Relaxed structures: Pmn21 AgCu2PS4(010) on I-42d CuAlS2(101)

2 cells of AgCu2PS4(010) on 3 of CuAlS2(101), with [001] along [11-1]; the film is strained by +4.4% and −4.8% in the plane and +0.9% along its normal. The learned potential PET-MAD placed the film on the substrate, for up to three pairs of terminations. DFT then relaxed up to 6 Å on each side of the interface, with the rest of the substrate held and the rest of the film rigid, and the same atoms of each slab alone.

The interface (12 Ag, 24 Al, 48 Cu, 12 P and 96 S atoms), relaxed in r2SCAN+rVV10:
192
Lattice="-2.6386 5.8518 0 -13.193 -5.8518 0 0 0 50.4" pbc="T T F"
S -11.865 -4.226 6.854
S -9.227 1.626 6.854
S -3.95 1.626 6.854
S -11.886 -0.674 7.786
S -6.609 -0.674 7.786
S -3.97 5.178 7.786
Al -10.968 -2.648 8.012
Al -8.329 3.203 8.012
Al -3.052 3.203 8.012
Al -13.182 -4.879 8.492
Al -10.543 0.973 8.492
Al -5.266 0.973 8.492
S -14.42 -3.061 9.196
S -9.143 -3.061 9.196
S -6.504 2.791 9.196
Cu -13.037 -1.278 9.655
Cu -7.759 -1.278 9.655
Cu -5.121 4.574 9.655
S -14.541 0.417 10.309
S -9.264 0.417 10.309
S -3.987 0.417 10.309
Cu -10.596 -3.644 10.858
Cu -7.958 2.208 10.858
Cu -2.68 2.208 10.858
S -11.861 -1.848 11.535
S -6.584 -1.848 11.535
S -3.945 4.004 11.535
Al -10.554 -0.097 12.083
Al -5.277 -0.097 12.083
Al -2.639 5.755 12.083
S -11.839 1.663 12.672
S -6.562 1.664 12.672
S -1.285 1.664 12.672
Al -13.193 -2.428 13.261
Al -7.916 -2.428 13.261
Al -5.277 3.424 13.261
S -14.512 -0.683 13.818
S -9.235 -0.683 13.818
S -3.958 -0.683 13.818
Cu -13.193 1.093 14.438
Cu -7.916 1.093 14.438
Cu -2.639 1.093 14.438
S -11.908 -2.999 15.027
S -9.27 2.853 15.027
S -3.993 2.853 15.027
Cu -10.554 -1.238 15.616
Cu -5.277 -1.238 15.616
Cu -2.639 4.614 15.616
S -11.874 0.538 16.235
S -6.596 0.538 16.235
S -1.319 0.538 16.235
Al -13.193 -3.569 16.793
Al -10.554 2.283 16.793
Al -5.277 2.283 16.793
S -14.477 -1.809 17.382
S -9.2 -1.809 17.382
S -6.562 4.043 17.382
Al -13.193 -0.048 17.971
Al -7.916 -0.048 17.971
Al -2.639 -0.048 17.971
S -11.874 -4.156 18.529
S -9.235 1.696 18.529
S -3.958 1.696 18.529
Cu -10.554 -2.38 19.148
Cu -7.916 3.472 19.148
Cu -2.639 3.472 19.148
S -6.65 -0.645 19.748
S -3.919 5.267 19.715
S -11.937 -0.634 19.756
Cu -10.571 1.111 20.314
Cu -5.248 1.062 20.316
Cu -13.164 -4.652 20.392
S -6.507 2.899 20.816
S -9.258 -2.951 20.923
S -14.511 -2.879 20.998
Al -7.93 -1.245 21.523
Al -5.176 4.594 21.465
Al -13.222 -1.122 21.558
S -3.747 0.564 21.954
S -9.252 0.51 22.08
S -11.791 -5.158 22.192
Al -7.801 2.22 22.522
Al -10.514 -3.332 22.755
Al -2.539 2.289 22.795
S -6.449 -1.875 23.135
Cu -5.444 0.096 23.202
S -3.914 4.058 23.281
S -11.922 -1.624 23.36
Cu -0.252 0.253 23.599
Cu -10.924 0.484 23.643
S -6.746 1.483 24.262
S -9.252 -3.538 24.564
Cu -13.161 -2.883 24.72
S -1.665 1.564 24.698
Cu -5.384 3.158 24.661
Cu -7.082 -3.106 24.91
S -15.196 -1.104 26.47
Cu -10.292 -3.577 26.663
S -12.172 0.14 26.657
S -8.887 2.011 26.828
S -5.662 3.474 26.837
Cu -13.56 -5.031 26.974
S -12.488 -3.068 27.094
S -6.057 0.061 27.123
Cu -7.061 -1.857 27.372
Cu -3.963 -0.453 27.381
P -13.41 -1.182 27.512
P -6.908 1.956 27.569
Ag -3.35 3.224 27.939
S -9.174 -2.092 28.014
S -2.374 0.947 28.035
Ag -10.142 0.179 28.134
Ag -12.044 -4.252 29.398
S -13.704 -0.735 29.541
Ag -5.523 -1.177 29.558
S -7.096 2.32 29.61
P -8.891 -2.619 30.003
P -2.19 0.341 30.015
S -4.029 4.294 30.163
S -10.669 1.376 30.278
Cu -11.823 -0.56 30.795
Cu -8.461 0.951 30.808
Cu -5.166 2.406 30.819
Cu -1.863 3.843 30.846
S -10.738 -2.583 30.926
S -7.684 -1.198 30.939
S -4.06 0.405 30.933
S -0.985 1.726 30.949
S -15.301 -1.088 32.938
S -12.308 0.25 32.921
S -8.704 1.838 32.938
S -5.712 3.176 32.921
Cu -10.446 -3.44 33.047
Cu -3.85 -0.514 33.047
Cu -7.155 -1.988 33.058
Cu -0.559 0.938 33.058
S -12.585 -3.056 33.727
S -5.988 -0.13 33.727
P -13.455 -1.176 33.891
P -6.859 1.75 33.891
Ag -10.123 0.167 34.229
Ag -3.526 3.093 34.229
S -9.063 -2.11 34.284
S -2.467 0.816 34.284
Ag -12.102 -4.226 35.943
Ag -5.505 -1.3 35.943
S -13.682 -0.651 35.884
S -7.085 2.275 35.884
P -8.84 -2.636 36.277
P -2.244 0.289 36.277
S -10.611 1.336 36.443
S -4.014 4.262 36.443
Cu -11.773 -0.525 37.11
Cu -8.47 0.95 37.122
Cu -5.176 2.401 37.11
Cu -1.874 3.876 37.122
S -10.682 -2.55 37.232
S -7.693 -1.212 37.247
S -4.086 0.376 37.232
S -1.096 1.714 37.247
S -15.324 -1.073 39.221
S -12.278 0.279 39.212
S -8.727 1.853 39.221
S -5.681 3.205 39.212
Cu -10.429 -3.417 39.362
Cu -7.188 -1.983 39.381
Cu -3.833 -0.491 39.362
Cu -0.591 0.943 39.381
S -12.618 -3.016 39.938
S -6.022 -0.09 39.938
P -13.465 -1.144 40.138
P -6.868 1.782 40.138
S -9.065 -2.133 40.633
Ag -10.126 0.216 40.633
S -2.469 0.793 40.633
Ag -3.53 3.142 40.633
S -13.709 -0.596 42.125
S -7.113 2.33 42.125
Ag -12.124 -4.154 42.167
Ag -5.527 -1.228 42.167
P -8.86 -2.589 42.689
P -2.264 0.337 42.689
Cu -11.581 -0.628 42.817
Cu -8.532 0.746 42.816
Cu -4.985 2.298 42.817
Cu -1.935 3.672 42.816
S -10.646 1.371 43.127
S -4.05 4.297 43.127
S -10.707 -2.527 43.568
S -7.68 -1.165 43.566
S -4.111 0.399 43.568
S -1.084 1.76 43.566

The strained slab of Pmn21 AgCu2PS4(010) alone (12 Ag, 24 Cu, 12 P and 48 S atoms), relaxed in r2SCAN+rVV10:
96
Lattice="-2.6386 5.8518 0 -13.193 -5.8518 0 0 0 30.24" pbc="T T F"
S -15.319 -1.061 6.649
S -8.722 1.865 6.649
S -12.28 0.304 6.656
S -5.683 3.23 6.656
S -12.615 -3.007 7.104
S -6.018 -0.082 7.104
Cu -13.542 -4.997 7.376
Cu -10.513 -3.633 7.379
Cu -6.946 -2.071 7.376
Cu -3.916 -0.707 7.379
P -13.476 -1.101 7.539
P -6.88 1.825 7.539
Ag -10.123 0.227 8.01
Ag -3.527 3.152 8.01
S -9.083 -2.045 8.069
S -2.486 0.881 8.069
Ag -12.094 -4.173 9.565
Ag -5.498 -1.248 9.565
S -13.676 -0.659 9.591
S -7.08 2.267 9.591
P -8.835 -2.606 10.051
P -2.239 0.32 10.051
S -10.632 1.372 10.235
S -4.035 4.298 10.235
Cu -11.788 -0.531 10.841
Cu -5.191 2.395 10.841
Cu -8.44 0.963 10.854
Cu -1.844 3.889 10.854
S -10.693 -2.545 10.975
S -7.642 -1.19 10.984
S -4.096 0.381 10.975
S -1.046 1.736 10.984
S -15.295 -1.083 12.975
S -12.303 0.254 12.958
S -8.699 1.842 12.975
S -5.706 3.18 12.958
Cu -10.441 -3.436 13.083
Cu -7.15 -1.983 13.094
Cu -3.844 -0.509 13.083
Cu -0.553 0.943 13.094
S -12.579 -3.051 13.764
S -5.982 -0.125 13.764
P -13.45 -1.171 13.928
P -6.853 1.755 13.928
S -9.058 -2.105 14.321
Ag -10.117 0.172 14.265
S -2.461 0.821 14.321
Ag -3.521 3.098 14.265
S -13.676 -0.646 15.921
S -7.08 2.28 15.921
Ag -12.096 -4.221 15.98
Ag -5.5 -1.296 15.98
P -8.835 -2.632 16.313
P -2.238 0.294 16.313
S -10.605 1.341 16.48
S -4.009 4.267 16.48
Cu -11.767 -0.52 17.146
Cu -5.171 2.406 17.146
Cu -8.465 0.955 17.159
Cu -1.869 3.881 17.159
S -10.677 -2.546 17.269
S -7.687 -1.207 17.284
S -4.08 0.38 17.269
S -1.091 1.719 17.284
S -12.272 0.284 19.248
S -5.676 3.21 19.248
S -15.318 -1.068 19.258
S -8.722 1.858 19.258
Cu -10.424 -3.412 19.399
Cu -7.182 -1.979 19.417
Cu -3.827 -0.486 19.399
Cu -0.586 0.947 19.417
S -12.613 -3.012 19.975
S -6.016 -0.086 19.975
P -13.459 -1.139 20.174
P -6.863 1.787 20.174
S -9.06 -2.128 20.669
Ag -10.121 0.221 20.67
S -2.463 0.798 20.669
Ag -3.524 3.147 20.67
Ag -12.118 -4.149 22.203
Ag -5.522 -1.224 22.203
S -13.704 -0.591 22.162
S -7.107 2.335 22.162
P -8.855 -2.584 22.725
P -2.258 0.342 22.725
Cu -11.575 -0.624 22.854
Cu -8.526 0.751 22.853
Cu -4.979 2.302 22.854
Cu -1.93 3.677 22.853
S -10.641 1.375 23.164
S -4.044 4.301 23.164
S -10.702 -2.522 23.605
S -7.675 -1.161 23.602
S -4.105 0.404 23.605
S -1.078 1.765 23.602

The interface (12 Ag, 24 Al, 48 Cu, 12 P and 96 S atoms), relaxed in r2SCAN+rVV10:
192
Lattice="-2.6386 5.8518 0 -13.193 -5.8518 0 0 0 50.4" pbc="T T F"
S -14.845 -1.872 6.711
S -9.568 -1.872 6.711
S -4.291 -1.872 6.711
Cu -13.29 -3.168 7.32
Cu -8.013 -3.168 7.32
Cu -5.374 2.683 7.32
Cu -13.519 -0.597 7.949
Cu -8.242 -0.597 7.949
Cu -2.965 -0.597 7.949
S -11.763 -4.327 8.249
S -9.125 1.525 8.249
S -3.848 1.525 8.249
Al -10.469 -2.465 8.653
Al -7.831 3.387 8.653
Al -2.554 3.387 8.653
S -11.804 -0.74 9.367
S -6.527 -0.74 9.367
S -3.888 5.112 9.367
Al -13.202 -4.789 9.948
Al -10.564 1.062 9.948
Al -5.286 1.062 9.948
S -9.246 -3.051 10.506
S -6.608 2.801 10.506
S -1.331 2.801 10.506
Cu -13.194 -1.281 11.11
Cu -7.917 -1.281 11.11
Cu -5.279 4.571 11.11
S -14.547 0.474 11.704
S -9.27 0.474 11.704
S -3.993 0.474 11.704
Cu -10.554 -3.618 12.293
Cu -7.916 2.234 12.293
Cu -2.639 2.234 12.293
S -11.874 -1.842 12.913
S -6.596 -1.842 12.913
S -3.958 4.01 12.913
Al -10.554 -0.097 13.471
Al -5.277 -0.097 13.471
Al -2.639 5.755 13.471
S -11.839 1.663 14.06
S -6.562 1.664 14.06
S -1.285 1.664 14.06
Al -13.193 -2.428 14.648
Al -7.916 -2.428 14.648
Al -5.277 3.424 14.648
S -14.512 -0.683 15.206
S -9.235 -0.683 15.206
S -3.958 -0.683 15.206
Cu -13.193 1.093 15.826
Cu -7.916 1.093 15.826
Cu -2.639 1.093 15.826
S -11.908 -2.999 16.415
S -9.27 2.853 16.415
S -3.993 2.853 16.415
Cu -10.554 -1.238 17.003
Cu -5.277 -1.238 17.003
Cu -2.639 4.614 17.003
S -11.874 0.538 17.623
S -6.596 0.538 17.623
S -1.319 0.538 17.623
Al -13.193 -3.569 18.181
Al -10.554 2.283 18.181
Al -5.277 2.283 18.181
S -14.477 -1.809 18.77
S -9.2 -1.809 18.77
S -6.562 4.043 18.77
Al -2.66 -0.036 19.337
Al -13.165 -0.067 19.354
Al -7.884 -0.057 19.39
S -11.852 -4.178 19.9
S -9.18 1.713 19.905
S -3.99 1.694 19.941
Cu -10.518 -2.429 20.572
Cu -7.878 3.492 20.617
Cu -2.659 3.474 20.584
S -11.844 -0.621 21.082
S -1.405 -0.611 21.094
S -6.587 -0.566 21.181
Cu -13.079 -4.838 21.736
Cu -10.36 1.022 21.751
Cu -5.247 1.241 21.855
S -14.39 -3.009 22.211
S -9.017 -2.981 22.194
S -6.64 2.967 22.516
Al -13.13 -1.202 22.863
Al -2.689 -1.046 22.936
Al -7.898 -1.134 22.959
Al -10.856 -3.455 23.295
Al -3.081 2.605 23.336
S -14.447 0.455 23.55
S -9.205 0.53 23.657
S -3.986 0.63 23.692
Al -8.019 2.335 24.244
S -11.772 -1.896 24.431
S -3.768 4.351 24.401
S -6.778 -1.858 24.751
S -7.392 1.524 26.496
Cu -6.675 -0.624 26.67
S -14.082 -1.35 26.831
S -11.031 0.039 26.863
S -4.327 2.761 26.999
S -11.083 -3.914 27.266
S -4.487 -1.116 27.354
Cu -13.196 -3.282 27.461
Cu -10.138 -1.916 27.464
Cu -3.49 0.806 27.521
P -12.873 0.04 27.731
P -6.211 2.891 27.677
Ag -9.529 1.705 28.01
S -7.983 -1.903 28.11
S -1.374 0.934 28.165
Ag -2.969 4.544 28.23
Ag -11.631 -2.769 29.667
Ag -5.056 0.062 29.654
S -6.208 2.328 29.689
S -12.706 -0.445 29.768
P -8.286 -1.411 30.104
S -9.179 0.451 30.229
P -1.69 1.449 30.159
S -2.58 3.294 30.406
Cu -14.629 -0.625 30.94
Cu -4.811 3.67 30.918
Cu -11.317 0.871 30.984
Cu -8.081 2.321 30.978
S -13.03 -4.437 31.078
S -9.477 -2.833 31.052
S -6.456 -1.494 31.079
S -2.88 0.015 31.071
S -14.077 -1.399 33.055
S -11.085 -0.061 33.072
S -7.481 1.527 33.055
S -4.488 2.865 33.072
Cu -13.3 -3.561 33.18
Cu -9.995 -2.088 33.191
Cu -6.704 -0.635 33.18
Cu -3.399 0.838 33.191
S -11.162 -3.946 33.86
S -4.566 -1.02 33.86
P -12.93 0.026 34.025
P -6.333 2.952 34.025
S -8.087 -1.966 34.418
S -1.491 0.96 34.418
Ag -9.666 1.609 34.362
Ag -3.07 4.535 34.362
S -12.704 -0.499 36.018
S -6.107 2.427 36.018
Ag -11.645 -2.775 36.077
Ag -5.049 0.151 36.077
P -8.31 -1.439 36.41
P -1.714 1.487 36.41
S -9.178 0.44 36.577
S -2.582 3.366 36.577
Cu -14.613 -0.625 37.243
Cu -8.016 2.301 37.243
Cu -11.318 0.826 37.256
Cu -4.722 3.752 37.256
S -13.064 -4.451 37.366
S -9.457 -2.864 37.381
S -6.468 -1.525 37.366
S -2.861 0.062 37.381
S -14.108 -1.429 39.345
S -7.511 1.497 39.345
S -11.062 -0.077 39.355
S -4.465 2.849 39.355
Cu -13.317 -3.584 39.496
Cu -9.962 -2.092 39.514
Cu -6.721 -0.659 39.496
Cu -3.366 0.834 39.514
S -11.128 -3.985 40.072
S -4.532 -1.059 40.072
P -12.921 -0.006 40.271
P -6.324 2.92 40.271
S -8.085 -1.943 40.767
S -1.489 0.983 40.767
Ag -9.663 1.56 40.767
Ag -3.066 4.486 40.767
Ag -11.623 -2.847 42.3
S -12.676 -0.554 42.259
Ag -5.026 0.079 42.3
S -6.079 2.373 42.259
P -8.29 -1.487 42.822
P -1.694 1.439 42.822
Cu -11.257 1.03 42.95
Cu -4.661 3.956 42.95
Cu -14.804 -0.521 42.951
Cu -8.208 2.405 42.951
S -9.143 0.406 43.261
S -2.546 3.332 43.261
S -13.04 -4.475 43.702
S -9.47 -2.91 43.699
S -6.443 -1.549 43.702
S -2.873 0.016 43.699
